Relaxed structures: P41212 SiO2(101) on Fdd2 PtF4(100)

2 cells of SiO2(101) on 3 of PtF4(100), with [010] along [01-3]; the film is strained by −1.9% and −3.1% in the plane and −0.4% along its normal. The learned potential PET-MAD placed the film on the substrate, for up to three pairs of terminations. DFT then relaxed up to 6 Å on each side of the interface, with the rest of the substrate held and the rest of the film rigid, and the same atoms of each slab alone.

The interface (96 F, 80 O, 24 Pt and 40 Si atoms), relaxed in r2SCAN+rVV10:
240
Lattice="8.3004 4.7977 0 -8.3004 4.7977 0 0 0 51.84" pbc="T T F"
F -5.161 4.911 6.573
F 0.372 4.911 6.573
F 5.906 4.911 6.573
F -3.856 2.53 6.853
F 1.678 2.53 6.853
F -1.089 7.327 6.853
F 0.041 0.1 7.65
F -2.726 4.898 7.65
F 2.807 4.898 7.65
Pt -4.353 3.96 7.951
Pt 1.18 3.96 7.951
Pt 6.714 3.96 7.951
F -0.648 3.019 8.333
F 4.886 3.019 8.333
F 2.119 7.817 8.333
F -4.984 5.491 9.115
F 0.55 5.491 9.115
F 6.083 5.491 9.115
F -3.439 2.95 9.413
F 2.095 2.95 9.413
F -0.672 7.748 9.413
Pt -1.594 2.362 9.973
Pt 3.94 2.362 9.973
Pt 1.173 7.16 9.973
F 0.018 1.649 10.641
F -2.749 6.447 10.641
F 2.785 6.447 10.641
F -6.885 4.067 11.041
F -1.351 4.067 11.041
F 4.183 4.067 11.041
F -4.211 4.084 11.412
F 1.322 4.084 11.412
F 6.856 4.084 11.412
F -2.761 1.687 11.493
F 2.773 1.687 11.493
F 0.006 6.485 11.493
Pt -5.563 4.798 12.498
Pt -0.029 4.798 12.498
Pt 5.504 4.798 12.498
F 1.265 0.813 13.639
F -4.288 5.601 13.636
F -1.502 5.611 13.639
F 1.246 5.601 13.636
F 4.031 5.611 13.639
F 6.779 5.601 13.636
F -2.904 3.202 13.668
F -0.119 3.212 13.666
F 2.629 3.202 13.668
F 5.415 3.212 13.666
F -0.138 7.999 13.668
F 2.648 8.01 13.666
Pt 1.354 2.399 14.807
Pt -1.413 7.197 14.807
Pt 4.121 7.197 14.807
F -0.119 1.586 15.947
F 2.629 1.596 15.945
F -2.886 6.384 15.947
F -0.138 6.394 15.945
F 2.648 6.384 15.947
F 5.396 6.394 15.945
F -4.269 3.985 15.975
F -1.521 3.995 15.977
F 1.265 3.985 15.975
F 4.013 3.995 15.977
F 6.798 3.985 15.975
F 1.246 8.793 15.977
Pt -2.796 4.798 17.116
Pt 2.737 4.798 17.116
Pt 8.271 4.798 17.116
F 1.246 0.803 18.254
F -2.886 3.212 18.284
F -0.138 3.202 18.286
F 2.648 3.212 18.284
F 5.396 3.202 18.286
F -4.269 5.611 18.256
F -1.521 5.601 18.254
F 1.265 5.611 18.256
F 4.013 5.601 18.254
F 6.798 5.611 18.256
F -0.119 8.01 18.284
F 2.629 7.999 18.286
Pt -1.413 2.399 19.425
Pt 4.121 2.399 19.425
Pt 1.354 7.197 19.425
F -0.128 1.616 20.544
F 5.441 6.341 20.538
F -2.9 6.412 20.548
F 2.624 6.392 20.543
F 2.667 1.617 20.606
F -1.476 3.988 20.561
F 1.283 4.008 20.605
F 4.059 3.977 20.567
F -4.348 4.055 20.599
F -0.109 6.383 20.58
F -1.406 8.761 20.606
F 1.258 8.782 20.594
Pt -0.008 4.792 21.713
Pt 5.563 4.754 21.685
Pt -5.599 4.821 21.774
F 4.067 5.523 22.731
F -2.888 3.234 22.829
F -1.504 5.574 22.83
F 1.242 5.588 22.849
F 6.822 5.568 22.805
F -0.067 3.183 22.862
F 5.451 3.204 22.899
F -4.301 5.572 22.907
F 2.6 7.996 22.87
F 1.262 0.752 23.043
F 2.718 2.972 23.048
F -0.131 8.069 23.111
Pt 4.106 7.13 23.912
Pt 1.217 2.468 24.135
Pt -1.47 7.104 24.067
O 2.858 6.066 24.962
F 5.432 6.306 24.962
F -4.319 3.823 25.075
O -0.378 2.108 25.242
F 1.255 4.033 25.177
F -0.334 6.163 25.229
F 2.496 1.542 25.538
F 6.681 3.873 25.528
Si -0.966 2.837 26.547
Si 2.624 6.438 26.495
O 1.621 7.718 26.526
O -2.017 4.119 26.586
O -2.442 6.739 26.853
Si -1.954 8.242 27.093
Si -5.659 6.071 27.178
O 3.985 6.774 27.33
O -1.667 1.633 27.366
O -4.354 5.188 27.419
O 1.957 5.258 27.376
Si -2.728 5.247 27.468
O 0.18 3.315 27.564
O 5.199 4.379 27.706
O -6.948 5.257 27.662
O 2.707 2.734 27.823
Si 1.023 8.466 27.793
O -0.586 8.319 27.909
Si 5.229 6.009 27.969
Si 1.56 3.887 28.058
O -2.271 5.232 29.038
O 1.733 7.768 29.075
O 1.347 4.129 29.644
O 5.262 6.367 29.552
Si -2.356 5.833 30.542
O -7.621 4.629 30.608
O -3.474 6.997 30.582
Si 1.78 8.261 30.598
O -5.087 4.072 30.999
O -0.936 6.471 30.999
O -0.055 2.286 31.125
Si 1.07 3.434 31.059
O 4.095 4.685 31.125
Si 5.22 5.833 31.059
O 2.447 2.744 31.539
O 6.598 5.143 31.539
Si -0.148 0.748 31.603
Si 4.003 3.147 31.603
O -2.682 4.698 31.666
O 1.469 7.097 31.666
O -3.484 2.218 32.073
Si -3.928 3.766 32.078
O 0.666 4.617 32.073
Si 0.223 6.165 32.078
O 0.437 0.516 33.09
O 4.587 2.915 33.09
O -4.414 4.124 33.572
O -0.264 6.523 33.572
Si 0.366 1.122 34.582
O -0.75 2.282 34.583
Si 4.516 3.521 34.582
O 3.4 4.681 34.583
O 1.79 1.743 34.999
O 5.94 4.142 34.999
Si -4.504 3.504 35.06
O -1.478 4.755 35.125
Si -0.354 5.903 35.06
O 2.672 7.154 35.125
O -3.126 2.814 35.539
O 1.024 5.213 35.539
Si -1.571 3.217 35.603
Si 2.579 5.616 35.603
O -4.105 7.167 35.666
O 0.045 9.565 35.666
O -4.908 4.687 36.073
Si -5.351 6.235 36.078
O -0.758 7.086 36.073
Si -1.201 8.634 36.078
O -0.987 2.985 37.091
O 3.163 5.384 37.091
O 2.463 1.795 37.572
O 6.613 4.194 37.572
Si -1.058 3.591 38.583
O -2.173 4.751 38.584
Si 3.092 5.99 38.583
O 1.977 7.15 38.584
O 0.366 4.212 38.999
O 4.517 6.611 38.999
O -7.052 4.825 39.126
Si -5.928 5.973 39.06
O -2.902 7.223 39.126
Si -1.777 8.371 39.06
O -4.55 5.283 39.539
O -0.4 7.681 39.539
Si -2.995 5.686 39.603
Si 1.155 8.084 39.603
O -1.379 2.439 39.666
O 2.772 4.838 39.666
O 1.976 2.357 40.095
Si 1.522 3.907 40.081
O 6.126 4.755 40.095
Si 5.672 6.306 40.081
O -2.372 5.501 41.059
O 1.779 7.9 41.059
O -3.078 1.833 41.607
O 1.072 4.231 41.607
Si -2.059 5.984 42.556
Si 2.092 8.383 42.556
O -4.726 4.139 42.664
O -0.576 6.538 42.664
O -7.284 4.858 42.826
O -3.134 7.257 42.826
Si 1.102 3.787 43.153
Si 5.252 6.186 43.153
Si -0.124 0.991 43.274
Si 4.026 3.39 43.274
O 0.051 2.541 43.386
O 2.53 2.959 43.404
O 4.202 4.94 43.386
O 6.68 5.358 43.404
O -2.372 4.812 43.573
O 1.778 7.211 43.573
Si -3.807 4.154 44.078
Si 0.343 6.553 44.078
O -3.33 2.534 44.192
O 0.82 4.933 44.192
O -4.528 4.884 45.222
O -0.378 7.283 45.222

The strained slab of P41212 SiO2(101) alone (80 O and 40 Si atoms), relaxed in r2SCAN+rVV10:
120
Lattice="8.3004 4.7977 0 -8.3004 4.7977 0 0 0 33.6" pbc="T T F"
O -0.266 2.418 7.094
O 3.885 4.816 7.095
O -1.762 4.697 7.983
O 2.388 7.095 7.983
Si -0.583 3.489 8.146
Si 3.568 5.887 8.147
O -3.472 2.056 8.627
O 0.679 4.454 8.627
O -4.236 5.304 8.69
O -0.085 7.703 8.69
O -6.749 4.797 8.75
Si -5.669 5.923 8.806
O -2.599 7.196 8.751
Si -1.519 8.323 8.806
Si -2.635 5.546 8.978
Si 1.516 7.945 8.977
O 2.414 2.55 9.352
O 6.565 4.95 9.352
Si -2.291 1.718 9.628
O -1.092 2.761 9.588
Si 1.859 4.115 9.628
O 3.058 5.159 9.589
O -2.321 5.287 10.544
O 1.829 7.686 10.544
O 1.252 4.056 11.117
O 5.402 6.455 11.117
O -7.62 4.593 12.075
Si -2.355 5.827 12.07
O -3.47 6.992 12.075
Si 1.796 8.225 12.07
O -5.077 4.053 12.499
O -0.926 6.452 12.499
O -0.045 2.267 12.626
Si 1.08 3.415 12.56
O 4.105 4.666 12.626
Si 5.23 5.814 12.56
O 2.458 2.725 13.039
O 6.608 5.124 13.039
Si -0.137 0.729 13.104
Si 4.013 3.128 13.104
O -2.672 4.679 13.166
O 1.479 7.078 13.166
O -3.474 2.199 13.573
Si -3.918 3.747 13.579
O 0.676 4.598 13.573
Si 0.233 6.146 13.579
O 0.447 0.498 14.591
O 4.597 2.897 14.591
O -4.404 4.105 15.072
O -0.254 6.504 15.072
Si 0.376 1.103 16.083
O -0.74 2.264 16.084
Si 4.526 3.502 16.083
O 3.41 4.663 16.084
O 1.8 1.724 16.5
O 5.95 4.123 16.5
Si -4.494 3.485 16.56
O -1.468 4.736 16.626
Si -0.344 5.884 16.56
O 2.682 7.135 16.626
O -3.116 2.795 17.039
O 1.034 5.194 17.039
Si -1.561 3.198 17.104
Si 2.589 5.597 17.104
O -4.095 7.148 17.166
O 0.055 9.547 17.166
O -4.898 4.668 17.573
Si -5.341 6.216 17.579
O -0.748 7.067 17.573
Si -1.191 8.615 17.579
O -0.977 2.966 18.591
O 3.173 5.365 18.591
O 2.473 1.776 19.073
O 6.623 4.175 19.073
Si -1.048 3.572 20.083
O -2.163 4.732 20.084
Si 3.102 5.971 20.083
O 1.987 7.131 20.084
O 0.376 4.193 20.5
O 4.527 6.592 20.5
O -7.042 4.806 20.626
Si -5.918 5.954 20.56
O -2.892 7.205 20.626
Si -1.767 8.353 20.56
O -4.54 5.264 21.04
O -0.39 7.663 21.04
Si -2.985 5.667 21.104
Si 1.165 8.066 21.104
O -1.369 2.42 21.166
O 2.782 4.819 21.166
O 1.986 2.338 21.595
Si 1.532 3.889 21.582
O 6.136 4.737 21.595
Si 5.682 6.288 21.582
O -2.361 5.482 22.559
O 1.789 7.881 22.559
O -3.068 1.814 23.107
O 1.082 4.213 23.107
Si -2.048 5.965 24.056
Si 2.102 8.364 24.056
O -4.716 4.121 24.164
O -0.566 6.52 24.164
O -7.274 4.84 24.326
O -3.124 7.239 24.326
Si 1.112 3.769 24.654
Si 5.262 6.168 24.654
Si -0.114 0.972 24.775
Si 4.036 3.371 24.775
O 0.061 2.522 24.886
O 2.539 2.941 24.904
O 4.212 4.921 24.886
O 6.69 5.339 24.904
O -2.362 4.793 25.073
O 1.788 7.192 25.073
Si -3.797 4.136 25.579
Si 0.353 6.535 25.579
O -3.32 2.515 25.693
O 0.83 4.914 25.693
O -4.518 4.866 26.723
O -0.368 7.264 26.723
